Relaxed structures from a DFT study of H2 adsorbed on Ru(0001) precovered with 1.3 chd per nm²

They can include metastable forms and reference structures, such as a clean host or a free molecule. Learned potentials proposed many of the starting structures, and made any amorphous part.

A slab (C12H18Ru100), relaxed in rev-vdW-DF2 with the first 50 atoms held:
130
Lattice="13.5531 0 0 -6.7765 11.7373 0 0 0 25" pbc="T T F"
Ru 0 1.565 6
Ru 2.711 1.565 6
Ru 5.421 1.565 6
Ru 8.132 1.565 6
Ru 10.842 1.565 6
Ru -1.355 3.912 6
Ru 1.355 3.912 6
Ru 4.066 3.912 6
Ru 6.777 3.912 6
Ru 9.487 3.912 6
Ru -2.711 6.26 6
Ru 0 6.26 6
Ru 2.711 6.26 6
Ru 5.421 6.26 6
Ru 8.132 6.26 6
Ru -4.066 8.607 6
Ru -1.355 8.607 6
Ru 1.355 8.607 6
Ru 4.066 8.607 6
Ru 6.776 8.607 6
Ru -5.421 10.955 6
Ru -2.711 10.955 6
Ru 0 10.955 6
Ru 2.711 10.955 6
Ru 5.421 10.955 6
Ru 1.355 0.782 8.138
Ru 4.066 0.782 8.138
Ru 6.777 0.782 8.138
Ru 9.487 0.782 8.138
Ru 12.198 0.782 8.138
Ru 0 3.13 8.138
Ru 2.711 3.13 8.138
Ru 5.421 3.13 8.138
Ru 8.132 3.13 8.138
Ru 10.843 3.13 8.138
Ru -1.355 5.477 8.138
Ru 1.355 5.477 8.138
Ru 4.066 5.477 8.138
Ru 6.777 5.477 8.138
Ru 9.487 5.477 8.138
Ru -2.711 7.825 8.138
Ru 0 7.825 8.138
Ru 2.711 7.825 8.138
Ru 5.421 7.825 8.138
Ru 8.132 7.825 8.138
Ru -4.066 10.172 8.138
Ru -1.355 10.172 8.138
Ru 1.355 10.172 8.138
Ru 4.066 10.172 8.138
Ru 6.777 10.172 8.138
Ru -5.428 10.942 10.247
Ru 0 1.56 10.288
Ru 2.71 1.56 10.27
Ru 5.424 1.574 10.261
Ru 8.137 1.565 10.277
Ru 10.837 1.56 10.275
Ru -1.361 3.919 10.275
Ru 1.352 3.921 10.274
Ru 4.062 3.912 10.282
Ru 6.774 3.916 10.284
Ru 9.485 3.92 10.275
Ru -2.719 6.256 10.256
Ru 0 6.26 10.261
Ru 2.716 6.262 10.257
Ru 5.429 6.262 10.276
Ru 8.131 6.25 10.27
Ru -4.063 8.611 10.296
Ru -1.348 8.603 10.286
Ru 1.362 8.606 10.266
Ru 4.068 8.603 10.292
Ru 6.764 8.609 10.261
Ru -2.72 10.961 10.274
Ru 0.006 10.957 10.262
Ru 2.707 10.956 10.278
Ru 5.42 10.956 10.274
Ru 6.804 0.791 12.325
Ru 9.488 0.777 12.348
Ru 12.161 0.78 12.329
Ru -0.047 3.107 12.316
Ru 2.738 3.13 12.341
Ru 5.436 3.142 12.336
Ru 8.133 3.125 12.341
Ru 10.82 3.115 12.331
Ru 9.487 5.44 12.333
Ru 4.09 5.478 12.339
Ru 6.761 5.453 12.34
Ru -2.69 7.813 12.333
Ru 2.749 7.843 12.335
Ru 5.401 7.825 12.34
Ru -1.328 10.186 12.31
Ru 1.37 10.203 12.331
Ru 4.061 10.174 12.343
Ru 6.73 10.166 12.327
Ru 1.334 0.796 12.396
Ru 4.108 0.766 12.363
Ru -1.35 5.425 12.378
Ru 1.339 5.47 12.366
Ru 8.139 7.803 12.42
Ru 0.005 7.854 12.394
Ru -4.052 10.218 12.371
H 8.474 7.548 14.088
H 7.682 8.075 14.057
H 2.649 2.914 14.337
C -0.667 5.132 14.442
C 0.752 5.597 14.446
H -2.38 7.668 14.363
C 4.069 0.189 14.464
C 0.922 7.034 14.483
C -3.786 10.898 14.451
C -5.133 11.425 14.498
C 1.373 1.098 14.563
C -0.19 7.935 14.575
H -0.73 4.056 14.696
H 1.925 7.428 14.706
H -5.951 10.734 14.741
H -1.731 11.48 14.723
H 0.354 1.347 14.88
H 0.073 8.954 14.882
H 1.506 5.01 14.987
H -3.616 9.943 14.971
C 2.443 2.053 15.059
C -1.531 7.439 15.086
C 3.767 1.368 15.389
H 4.592 2.098 15.374
H -2.587 5.563 15.391
C -1.554 5.942 15.396
H 2.061 2.603 15.94
H -1.822 8.025 15.978
H 3.697 0.978 16.426
H -1.159 5.8 16.424

A slab (C12H18Ru100), relaxed in rev-vdW-DF2 with the first 50 atoms held:
130
Lattice="13.5531 0 0 -6.7765 11.7373 0 0 0 25" pbc="T T F"
Ru 0 1.565 6
Ru 2.711 1.565 6
Ru 5.421 1.565 6
Ru 8.132 1.565 6
Ru 10.842 1.565 6
Ru -1.355 3.912 6
Ru 1.355 3.912 6
Ru 4.066 3.912 6
Ru 6.777 3.912 6
Ru 9.487 3.912 6
Ru -2.711 6.26 6
Ru 0 6.26 6
Ru 2.711 6.26 6
Ru 5.421 6.26 6
Ru 8.132 6.26 6
Ru -4.066 8.607 6
Ru -1.355 8.607 6
Ru 1.355 8.607 6
Ru 4.066 8.607 6
Ru 6.776 8.607 6
Ru -5.421 10.955 6
Ru -2.711 10.955 6
Ru 0 10.955 6
Ru 2.711 10.955 6
Ru 5.421 10.955 6
Ru 1.355 0.782 8.138
Ru 4.066 0.782 8.138
Ru 6.777 0.782 8.138
Ru 9.487 0.782 8.138
Ru 12.198 0.782 8.138
Ru 0 3.13 8.138
Ru 2.711 3.13 8.138
Ru 5.421 3.13 8.138
Ru 8.132 3.13 8.138
Ru 10.843 3.13 8.138
Ru -1.355 5.477 8.138
Ru 1.355 5.477 8.138
Ru 4.066 5.477 8.138
Ru 6.777 5.477 8.138
Ru 9.487 5.477 8.138
Ru -2.711 7.825 8.138
Ru 0 7.825 8.138
Ru 2.711 7.825 8.138
Ru 5.421 7.825 8.138
Ru 8.132 7.825 8.138
Ru -4.066 10.172 8.138
Ru -1.355 10.172 8.138
Ru 1.355 10.172 8.138
Ru 4.066 10.172 8.138
Ru 6.777 10.172 8.138
Ru 6.777 3.918 10.247
Ru -0.004 1.549 10.273
Ru 2.706 1.564 10.291
Ru 5.417 1.572 10.262
Ru 8.114 1.557 10.282
Ru 10.84 1.569 10.287
Ru -1.356 3.928 10.283
Ru 1.362 3.913 10.252
Ru 4.073 3.912 10.264
Ru 9.497 3.915 10.271
Ru -2.708 6.249 10.276
Ru 0.008 6.262 10.257
Ru 2.701 6.253 10.276
Ru 5.42 6.259 10.279
Ru 8.126 6.259 10.289
Ru -4.081 8.612 10.264
Ru -1.351 8.604 10.276
Ru 1.35 8.605 10.286
Ru 4.067 8.61 10.273
Ru 6.773 8.604 10.252
Ru -5.424 10.963 10.261
Ru -2.714 10.958 10.28
Ru 0.003 10.968 10.273
Ru 2.706 10.954 10.277
Ru 5.415 10.956 10.274
Ru 1.381 0.783 12.333
Ru 9.51 0.774 12.33
Ru 12.161 0.793 12.334
Ru 0.009 3.094 12.335
Ru 2.704 3.131 12.31
Ru 10.841 3.109 12.326
Ru 8.154 3.152 12.336
Ru 4.079 5.505 12.318
Ru 6.772 5.502 12.331
Ru 9.469 5.505 12.329
Ru 2.752 7.838 12.332
Ru 5.41 7.805 12.331
Ru 8.137 7.802 12.328
Ru -2.778 7.859 12.316
Ru -1.369 10.117 12.313
Ru 1.368 10.141 12.337
Ru -4.041 10.171 12.326
Ru 4.027 10.176 12.336
Ru 4.039 0.748 12.352
Ru 6.772 0.731 12.437
Ru -1.394 5.506 12.43
Ru -0.026 7.864 12.353
Ru 6.768 10.183 12.421
Ru 5.413 3.175 12.47
Ru 1.403 5.455 12.467
H 6.634 9.708 14.071
H 6.93 10.6 14.084
H 0.003 2.82 14.215
H 8.453 3.268 14.194
C -0.425 6.472 14.333
C 5.478 1.092 14.352
H 4.648 0.368 14.506
C 5.148 2.506 14.52
C 0.968 6.064 14.508
H -0.645 7.553 14.486
C 6.823 0.634 14.606
C 6.196 3.477 14.563
C 1.294 4.674 14.574
C -1.49 5.531 14.598
H 4.15 2.752 14.893
C 7.6 3.04 14.938
H 2.297 4.438 14.942
H 5.918 4.473 14.918
H -2.449 5.971 14.896
H 1.68 6.813 14.865
H 0.147 11.321 14.903
C 0.22 3.672 14.958
H 8.772 1.253 15.304
H -1.911 3.539 15.322
C 7.72 1.579 15.376
C -1.11 4.295 15.385
H 7.959 3.707 15.745
H 0.617 3.038 15.773
H 7.44 1.514 16.448
H -1.029 4.587 16.453

A slab (C12H18Ru100), relaxed in rev-vdW-DF2 with the first 50 atoms held:
130
Lattice="13.5531 0 0 -6.7765 11.7373 0 0 0 25" pbc="T T F"
Ru 0 1.565 6
Ru 2.711 1.565 6
Ru 5.421 1.565 6
Ru 8.132 1.565 6
Ru 10.842 1.565 6
Ru -1.355 3.912 6
Ru 1.355 3.912 6
Ru 4.066 3.912 6
Ru 6.777 3.912 6
Ru 9.487 3.912 6
Ru -2.711 6.26 6
Ru 0 6.26 6
Ru 2.711 6.26 6
Ru 5.421 6.26 6
Ru 8.132 6.26 6
Ru -4.066 8.607 6
Ru -1.355 8.607 6
Ru 1.355 8.607 6
Ru 4.066 8.607 6
Ru 6.776 8.607 6
Ru -5.421 10.955 6
Ru -2.711 10.955 6
Ru 0 10.955 6
Ru 2.711 10.955 6
Ru 5.421 10.955 6
Ru 1.355 0.782 8.138
Ru 4.066 0.782 8.138
Ru 6.777 0.782 8.138
Ru 9.487 0.782 8.138
Ru 12.198 0.782 8.138
Ru 0 3.13 8.138
Ru 2.711 3.13 8.138
Ru 5.421 3.13 8.138
Ru 8.132 3.13 8.138
Ru 10.843 3.13 8.138
Ru -1.355 5.477 8.138
Ru 1.355 5.477 8.138
Ru 4.066 5.477 8.138
Ru 6.777 5.477 8.138
Ru 9.487 5.477 8.138
Ru -2.711 7.825 8.138
Ru 0 7.825 8.138
Ru 2.711 7.825 8.138
Ru 5.421 7.825 8.138
Ru 8.132 7.825 8.138
Ru -4.066 10.172 8.138
Ru -1.355 10.172 8.138
Ru 1.355 10.172 8.138
Ru 4.066 10.172 8.138
Ru 6.777 10.172 8.138
Ru -0.007 1.566 10.268
Ru 2.717 1.57 10.266
Ru 5.416 1.567 10.265
Ru 8.128 1.57 10.274
Ru 10.846 1.563 10.263
Ru -1.357 3.912 10.274
Ru 1.356 3.917 10.287
Ru 4.068 3.912 10.274
Ru 6.772 3.918 10.293
Ru 9.484 3.914 10.277
Ru -2.713 6.258 10.273
Ru 0.007 6.26 10.283
Ru 2.709 6.255 10.275
Ru 5.428 6.266 10.266
Ru 8.133 6.255 10.271
Ru -4.064 8.607 10.264
Ru -1.358 8.603 10.274
Ru 1.357 8.607 10.27
Ru 4.068 8.591 10.29
Ru 6.769 8.61 10.256
Ru 0.002 10.947 10.268
Ru -5.415 10.952 10.265
Ru -2.709 10.959 10.267
Ru 2.713 10.958 10.28
Ru 5.426 10.96 10.277
Ru 1.33 0.802 12.318
Ru 6.778 0.783 12.337
Ru 0.019 3.139 12.342
Ru 5.415 3.146 12.336
Ru 2.715 3.15 12.335
Ru 8.098 3.162 12.336
Ru -1.346 5.51 12.33
Ru 1.361 5.48 12.346
Ru 4.072 5.474 12.341
Ru 6.768 5.454 12.34
Ru 9.481 5.49 12.329
Ru -2.675 7.782 12.327
Ru 0.03 7.8 12.335
Ru 2.708 7.816 12.343
Ru 5.404 7.825 12.337
Ru 1.38 10.145 12.322
Ru 4.086 10.122 12.328
Ru 6.777 10.168 12.324
Ru 12.185 0.717 12.38
Ru 4.014 0.815 12.374
Ru 9.507 0.771 12.363
Ru 10.851 3.161 12.387
Ru 8.139 7.819 12.421
Ru -4.051 10.217 12.367
Ru -1.315 10.158 12.393
H 8.459 7.53 14.092
H 7.764 8.168 14.068
H 6.573 0.61 14.333
C 11.51 0.451 14.45
C 10.095 0.922 14.448
H -0.316 3.001 14.384
C -3.576 10.684 14.445
C 3.518 0.404 14.464
C 9.93 2.359 14.476
C -2.421 9.81 14.48
C 11.045 3.256 14.567
C -1.079 10.31 14.568
H 2.628 1.002 14.73
H 8.927 2.761 14.689
H -2.586 8.745 14.703
H 4.79 11.113 14.705
H 10.788 4.28 14.862
H -0.33 9.569 14.868
H 9.339 0.33 14.983
H -4.467 10.332 14.986
C -1.172 2.76 15.091
C -0.822 11.72 15.063
C 4.679 0.753 15.397
H -0.12 0.881 15.39
C 12.399 1.262 15.397
H 4.872 1.837 15.396
H -0.146 11.682 15.938
H -0.892 3.344 15.987
H 4.377 0.476 16.429
H 12.009 1.118 16.426

A slab (C12H18Ru100), relaxed in rev-vdW-DF2 with the first 50 atoms held:
130
Lattice="13.5531 0 0 -6.7765 11.7373 0 0 0 25" pbc="T T F"
Ru 0 1.565 6
Ru 2.711 1.565 6
Ru 5.421 1.565 6
Ru 8.132 1.565 6
Ru 10.842 1.565 6
Ru -1.355 3.912 6
Ru 1.355 3.912 6
Ru 4.066 3.912 6
Ru 6.777 3.912 6
Ru 9.487 3.912 6
Ru -2.711 6.26 6
Ru 0 6.26 6
Ru 2.711 6.26 6
Ru 5.421 6.26 6
Ru 8.132 6.26 6
Ru -4.066 8.607 6
Ru -1.355 8.607 6
Ru 1.355 8.607 6
Ru 4.066 8.607 6
Ru 6.776 8.607 6
Ru -5.421 10.955 6
Ru -2.711 10.955 6
Ru 0 10.955 6
Ru 2.711 10.955 6
Ru 5.421 10.955 6
Ru 1.355 0.782 8.138
Ru 4.066 0.782 8.138
Ru 6.777 0.782 8.138
Ru 9.487 0.782 8.138
Ru 12.198 0.782 8.138
Ru 0 3.13 8.138
Ru 2.711 3.13 8.138
Ru 5.421 3.13 8.138
Ru 8.132 3.13 8.138
Ru 10.843 3.13 8.138
Ru -1.355 5.477 8.138
Ru 1.355 5.477 8.138
Ru 4.066 5.477 8.138
Ru 6.777 5.477 8.138
Ru 9.487 5.477 8.138
Ru -2.711 7.825 8.138
Ru 0 7.825 8.138
Ru 2.711 7.825 8.138
Ru 5.421 7.825 8.138
Ru 8.132 7.825 8.138
Ru -4.066 10.172 8.138
Ru -1.355 10.172 8.138
Ru 1.355 10.172 8.138
Ru 4.066 10.172 8.138
Ru 6.777 10.172 8.138
Ru 2.707 10.955 10.242
Ru -0.009 1.56 10.27
Ru 2.717 1.57 10.251
Ru 5.417 1.563 10.28
Ru 8.132 1.56 10.268
Ru 10.841 1.558 10.29
Ru -1.356 3.913 10.272
Ru 1.357 3.899 10.27
Ru 4.06 3.907 10.283
Ru 6.774 3.915 10.276
Ru 9.487 3.921 10.274
Ru -2.73 6.247 10.279
Ru -0.006 6.26 10.28
Ru 2.711 6.265 10.277
Ru 5.42 6.257 10.276
Ru 8.125 6.263 10.264
Ru -4.066 8.611 10.253
Ru -1.344 8.605 10.283
Ru 1.347 8.609 10.264
Ru 4.051 8.594 10.288
Ru 6.778 8.604 10.286
Ru -5.422 10.943 10.261
Ru 0.004 10.945 10.273
Ru -2.72 10.956 10.278
Ru 5.433 10.959 10.271
Ru 4.088 0.776 12.331
Ru 6.747 0.802 12.328
Ru 9.486 0.801 12.32
Ru 12.184 0.797 12.333
Ru -0.031 3.146 12.332
Ru 2.726 3.14 12.335
Ru 5.425 3.122 12.34
Ru 8.129 3.064 12.316
Ru 10.85 3.102 12.334
Ru 1.35 5.408 12.322
Ru 4.074 5.446 12.335
Ru -1.332 5.454 12.323
Ru -2.689 7.846 12.332
Ru 5.414 7.829 12.322
Ru -4.049 10.172 12.32
Ru -1.384 10.211 12.321
Ru 4.09 10.187 12.333
Ru 6.764 10.167 12.321
Ru 1.344 0.777 12.421
Ru 6.745 5.438 12.359
Ru 9.48 5.422 12.432
Ru -0.01 7.771 12.354
Ru 2.706 7.773 12.437
Ru 8.122 7.87 12.473
Ru 1.341 10.213 12.458
H 0.995 0.54 14.088
H 1.748 1.117 14.058
H -2.412 7.937 14.212
H 4.31 10.351 14.213
C 8.159 5.796 14.341
C 1.373 8.143 14.338
H 7.321 5.076 14.489
C 7.839 7.211 14.52
H 0.554 7.404 14.496
C 1.023 9.553 14.504
C 9.499 5.324 14.603
C 2.724 7.7 14.608
C -4.658 8.172 14.573
C 2.059 10.537 14.564
H 9.587 4.271 14.893
H 2.828 6.652 14.91
H 6.842 7.465 14.887
H -4.932 9.17 14.929
H 0.016 9.796 14.856
H 1.76 11.529 14.914
C -3.26 7.722 14.959
C 3.463 10.118 14.956
H -2.112 5.919 15.33
C -3.16 6.258 15.39
H 4.644 8.347 15.357
C 3.588 8.659 15.398
H -2.904 8.382 15.772
H 3.808 10.789 15.765
H -3.456 6.19 16.457
H 3.281 8.592 16.462

A slab (C12H18Ru100), relaxed in rev-vdW-DF2 with the first 50 atoms held:
130
Lattice="13.5531 0 0 -6.7765 11.7373 0 0 0 25" pbc="T T F"
Ru 0 1.565 6
Ru 2.711 1.565 6
Ru 5.421 1.565 6
Ru 8.132 1.565 6
Ru 10.842 1.565 6
Ru -1.355 3.912 6
Ru 1.355 3.912 6
Ru 4.066 3.912 6
Ru 6.777 3.912 6
Ru 9.487 3.912 6
Ru -2.711 6.26 6
Ru 0 6.26 6
Ru 2.711 6.26 6
Ru 5.421 6.26 6
Ru 8.132 6.26 6
Ru -4.066 8.607 6
Ru -1.355 8.607 6
Ru 1.355 8.607 6
Ru 4.066 8.607 6
Ru 6.776 8.607 6
Ru -5.421 10.955 6
Ru -2.711 10.955 6
Ru 0 10.955 6
Ru 2.711 10.955 6
Ru 5.421 10.955 6
Ru 1.355 0.782 8.138
Ru 4.066 0.782 8.138
Ru 6.777 0.782 8.138
Ru 9.487 0.782 8.138
Ru 12.198 0.782 8.138
Ru 0 3.13 8.138
Ru 2.711 3.13 8.138
Ru 5.421 3.13 8.138
Ru 8.132 3.13 8.138
Ru 10.843 3.13 8.138
Ru -1.355 5.477 8.138
Ru 1.355 5.477 8.138
Ru 4.066 5.477 8.138
Ru 6.777 5.477 8.138
Ru 9.487 5.477 8.138
Ru -2.711 7.825 8.138
Ru 0 7.825 8.138
Ru 2.711 7.825 8.138
Ru 5.421 7.825 8.138
Ru 8.132 7.825 8.138
Ru -4.066 10.172 8.138
Ru -1.355 10.172 8.138
Ru 1.355 10.172 8.138
Ru 4.066 10.172 8.138
Ru 6.777 10.172 8.138
Ru 5.416 10.955 10.248
Ru 0.017 1.56 10.278
Ru 2.706 1.563 10.274
Ru 5.423 1.569 10.272
Ru 8.134 1.57 10.28
Ru 10.832 1.568 10.279
Ru -1.355 3.909 10.26
Ru 1.353 3.916 10.259
Ru 4.067 3.915 10.276
Ru 6.782 3.919 10.26
Ru 9.495 3.92 10.263
Ru -2.708 6.253 10.283
Ru -0.008 6.261 10.283
Ru 2.709 6.259 10.278
Ru 5.414 6.261 10.276
Ru 8.134 6.264 10.281
Ru -4.072 8.617 10.275
Ru -1.348 8.609 10.278
Ru 1.349 8.605 10.28
Ru 4.065 8.613 10.267
Ru 6.773 8.618 10.287
Ru -5.418 10.947 10.262
Ru -2.709 10.959 10.271
Ru 0.001 10.957 10.274
Ru 2.71 10.956 10.277
Ru 4.122 0.815 12.322
Ru 6.786 0.783 12.34
Ru 9.462 0.792 12.333
Ru 12.171 0.789 12.326
Ru 0.047 3.133 12.313
Ru 5.431 3.135 12.336
Ru 8.113 3.119 12.326
Ru 10.849 3.12 12.344
Ru 2.728 3.155 12.331
Ru 1.379 5.475 12.335
Ru 4.063 5.477 12.345
Ru 6.737 5.474 12.329
Ru 0.03 7.846 12.34
Ru 2.71 7.823 12.337
Ru 5.404 7.797 12.33
Ru 8.089 7.804 12.318
Ru -2.693 7.864 12.336
Ru -4.019 10.193 12.349
Ru -1.335 10.2 12.332
Ru 1.356 10.176 12.342
Ru 4.039 10.158 12.325
Ru 1.403 0.799 12.437
Ru -1.324 5.463 12.424
Ru 9.458 5.536 12.462
Ru 6.74 10.148 12.458
H 11.911 0.926 14.204
H -2.681 8.171 14.207
C -5.043 11.204 14.347
C -2.469 4.502 14.368
H 11.244 3.407 14.502
C 9.724 4.979 14.539
C 7.454 10.205 14.508
H -3.996 10.855 14.5
C 1.454 0.858 14.611
C -1.349 5.385 14.598
C 9.479 6.389 14.557
C 6.088 10.623 14.564
H 2.312 1.47 14.91
H 8.958 4.271 14.866
H -0.414 4.894 14.891
H 8.48 6.69 14.891
H 7.736 9.211 14.868
H 5.369 9.875 14.912
C 12.536 0.314 14.954
C -2.951 7.332 14.951
H -0.053 2.222 15.338
H -0.817 7.347 15.336
C 0.19 1.147 15.391
C -1.66 6.639 15.389
H 9.285 1.683 15.656
H 11.783 0.284 15.762
H -3.32 7.986 15.764
H 9.482 1.887 16.354
H 0.393 0.924 16.459
H -1.769 6.349 16.454

A slab (C12H18Ru100), relaxed in rev-vdW-DF2 with the first 50 atoms held:
130
Lattice="13.5531 0 0 -6.7765 11.7373 0 0 0 25" pbc="T T F"
Ru 0 1.565 6
Ru 2.711 1.565 6
Ru 5.421 1.565 6
Ru 8.132 1.565 6
Ru 10.842 1.565 6
Ru -1.355 3.912 6
Ru 1.355 3.912 6
Ru 4.066 3.912 6
Ru 6.776 3.912 6
Ru 9.487 3.912 6
Ru -2.711 6.26 6
Ru 0 6.26 6
Ru 2.711 6.26 6
Ru 5.421 6.26 6
Ru 8.132 6.26 6
Ru -4.066 8.607 6
Ru -1.355 8.607 6
Ru 1.355 8.607 6
Ru 4.066 8.607 6
Ru 6.776 8.607 6
Ru -5.421 10.955 6
Ru -2.711 10.955 6
Ru 0 10.955 6
Ru 2.711 10.955 6
Ru 5.421 10.955 6
Ru 1.355 0.782 8.138
Ru 4.066 0.782 8.138
Ru 6.776 0.782 8.138
Ru 9.487 0.782 8.138
Ru 12.198 0.782 8.138
Ru 0 3.13 8.138
Ru 2.711 3.13 8.138
Ru 5.421 3.13 8.138
Ru 8.132 3.13 8.138
Ru 10.842 3.13 8.138
Ru -1.355 5.477 8.138
Ru 1.355 5.477 8.138
Ru 4.066 5.477 8.138
Ru 6.776 5.477 8.138
Ru 9.487 5.477 8.138
Ru -2.711 7.825 8.138
Ru 0 7.825 8.138
Ru 2.711 7.825 8.138
Ru 5.421 7.825 8.138
Ru 8.132 7.825 8.138
Ru -4.066 10.172 8.138
Ru -1.355 10.172 8.138
Ru 1.355 10.172 8.138
Ru 4.066 10.172 8.138
Ru 6.776 10.172 8.138
Ru 5.416 10.955 10.249
Ru 0.017 1.56 10.278
Ru 2.706 1.562 10.274
Ru 5.423 1.569 10.272
Ru 8.134 1.57 10.28
Ru 10.832 1.568 10.279
Ru -1.355 3.909 10.26
Ru 1.353 3.916 10.26
Ru 4.067 3.915 10.276
Ru 6.782 3.919 10.26
Ru 9.496 3.92 10.263
Ru -2.708 6.253 10.283
Ru -0.008 6.261 10.282
Ru 2.709 6.259 10.278
Ru 5.414 6.261 10.276
Ru 8.134 6.264 10.281
Ru -4.072 8.617 10.275
Ru -1.348 8.609 10.278
Ru 1.349 8.605 10.28
Ru 4.065 8.613 10.267
Ru 6.773 8.617 10.287
Ru -5.418 10.947 10.262
Ru -2.709 10.959 10.271
Ru 0.001 10.957 10.275
Ru 2.71 10.956 10.278
Ru 4.122 0.815 12.322
Ru 6.786 0.783 12.34
Ru 9.462 0.792 12.334
Ru 12.172 0.789 12.326
Ru 0.047 3.133 12.313
Ru 5.431 3.135 12.336
Ru 8.113 3.119 12.326
Ru 10.849 3.12 12.344
Ru 2.728 3.155 12.331
Ru 1.379 5.475 12.335
Ru 4.063 5.477 12.345
Ru 6.737 5.474 12.329
Ru 0.03 7.846 12.34
Ru 2.71 7.823 12.337
Ru 5.405 7.797 12.33
Ru 8.089 7.804 12.318
Ru -2.693 7.864 12.336
Ru -4.02 10.194 12.349
Ru -1.335 10.2 12.331
Ru 1.357 10.176 12.342
Ru 4.039 10.158 12.325
Ru 1.403 0.799 12.438
Ru -1.323 5.463 12.424
Ru 9.459 5.536 12.461
Ru 6.74 10.148 12.458
H 11.911 0.921 14.205
H -2.676 8.176 14.206
C -5.04 11.206 14.347
C -2.464 4.506 14.368
H 11.25 3.412 14.503
C 9.729 4.984 14.539
C 7.458 10.206 14.508
H -3.993 10.86 14.501
C 1.453 0.861 14.611
C -1.344 5.39 14.597
C 9.484 6.394 14.556
C 6.091 10.621 14.565
H 2.311 1.474 14.91
H 8.964 4.276 14.867
H -0.409 4.899 14.892
H 8.485 6.695 14.89
C -2.946 7.337 14.949
H 7.742 9.213 14.867
H 5.374 9.872 14.913
C 12.537 0.312 14.955
H -0.056 2.222 15.338
H -0.812 7.353 15.335
C 0.189 1.147 15.391
C -1.655 6.644 15.387
H 9.321 1.718 15.69
H 11.784 0.28 15.764
H -3.316 7.992 15.761
H 9.532 1.933 16.382
H 0.393 0.925 16.459
H -1.765 6.355 16.453

A slab (C12H18Ru100), relaxed in rev-vdW-DF2 with the first 50 atoms held:
130
Lattice="13.5531 0 0 -6.7765 11.7373 0 0 0 25" pbc="T T F"
Ru 0 1.565 6
Ru 2.711 1.565 6
Ru 5.421 1.565 6
Ru 8.132 1.565 6
Ru 10.842 1.565 6
Ru -1.355 3.912 6
Ru 1.355 3.912 6
Ru 4.066 3.912 6
Ru 6.777 3.912 6
Ru 9.487 3.912 6
Ru -2.711 6.26 6
Ru 0 6.26 6
Ru 2.711 6.26 6
Ru 5.421 6.26 6
Ru 8.132 6.26 6
Ru -4.066 8.607 6
Ru -1.355 8.607 6
Ru 1.355 8.607 6
Ru 4.066 8.607 6
Ru 6.776 8.607 6
Ru -5.421 10.955 6
Ru -2.711 10.955 6
Ru 0 10.955 6
Ru 2.711 10.955 6
Ru 5.421 10.955 6
Ru 1.355 0.782 8.138
Ru 4.066 0.782 8.138
Ru 6.777 0.782 8.138
Ru 9.487 0.782 8.138
Ru 12.198 0.782 8.138
Ru 0 3.13 8.138
Ru 2.711 3.13 8.138
Ru 5.421 3.13 8.138
Ru 8.132 3.13 8.138
Ru 10.843 3.13 8.138
Ru -1.355 5.477 8.138
Ru 1.355 5.477 8.138
Ru 4.066 5.477 8.138
Ru 6.777 5.477 8.138
Ru 9.487 5.477 8.138
Ru -2.711 7.825 8.138
Ru 0 7.825 8.138
Ru 2.711 7.825 8.138
Ru 5.421 7.825 8.138
Ru 8.132 7.825 8.138
Ru -4.066 10.172 8.138
Ru -1.355 10.172 8.138
Ru 1.355 10.172 8.138
Ru 4.066 10.172 8.138
Ru 6.777 10.172 8.138
Ru 5.417 10.955 10.249
Ru 0.017 1.56 10.277
Ru 2.707 1.564 10.274
Ru 5.424 1.57 10.272
Ru 8.134 1.569 10.28
Ru 10.832 1.568 10.28
Ru -1.355 3.911 10.256
Ru 1.352 3.918 10.259
Ru 4.068 3.915 10.276
Ru 6.782 3.921 10.26
Ru 9.495 3.92 10.261
Ru -2.71 6.254 10.284
Ru -0.007 6.262 10.281
Ru 2.709 6.26 10.278
Ru 5.413 6.261 10.276
Ru 8.133 6.264 10.28
Ru -4.072 8.618 10.275
Ru -1.349 8.609 10.279
Ru 1.349 8.606 10.279
Ru 4.065 8.614 10.266
Ru 6.772 8.618 10.286
Ru -5.418 10.948 10.259
Ru -2.709 10.961 10.271
Ru 0.001 10.958 10.274
Ru 2.71 10.957 10.278
Ru 4.122 0.816 12.321
Ru 6.785 0.784 12.34
Ru 9.465 0.792 12.334
Ru 12.173 0.787 12.323
Ru 0.049 3.133 12.312
Ru 5.432 3.136 12.336
Ru 8.115 3.12 12.326
Ru 10.851 3.125 12.34
Ru 2.728 3.156 12.331
Ru 1.379 5.476 12.334
Ru 4.063 5.477 12.345
Ru 6.738 5.475 12.33
Ru 0.028 7.847 12.34
Ru 2.71 7.824 12.337
Ru 5.404 7.798 12.33
Ru 8.087 7.805 12.316
Ru -2.695 7.863 12.336
Ru -4.021 10.193 12.348
Ru -1.335 10.198 12.333
Ru 1.356 10.177 12.342
Ru 4.039 10.158 12.323
Ru 1.404 0.8 12.44
Ru -1.327 5.464 12.433
Ru 9.458 5.538 12.464
Ru 6.74 10.147 12.461
H 11.901 0.876 14.211
H -2.743 8.153 14.228
C -2.399 4.502 14.358
C -5.024 11.227 14.352
H 11.352 3.414 14.492
C 9.775 4.931 14.53
C 7.49 10.209 14.507
H -3.974 10.898 14.512
C 1.443 0.876 14.615
C -1.31 5.418 14.607
C 9.482 6.332 14.572
C 6.116 10.601 14.568
H 2.288 1.506 14.915
H 9.036 4.192 14.853
H -0.36 4.959 14.903
H 8.476 6.588 14.923
H 7.792 9.218 14.861
H 5.417 9.838 14.926
C 12.539 0.285 14.963
C -2.979 7.308 14.972
H -0.088 2.215 15.34
C 0.175 1.144 15.397
C -1.665 6.655 15.404
H -0.847 7.394 15.362
H 11.788 0.238 15.773
H -3.366 7.944 15.792
H 0.383 0.931 16.465
H -1.767 6.349 16.467
H 10.597 3.026 17.049
H 11.208 2.619 17.211
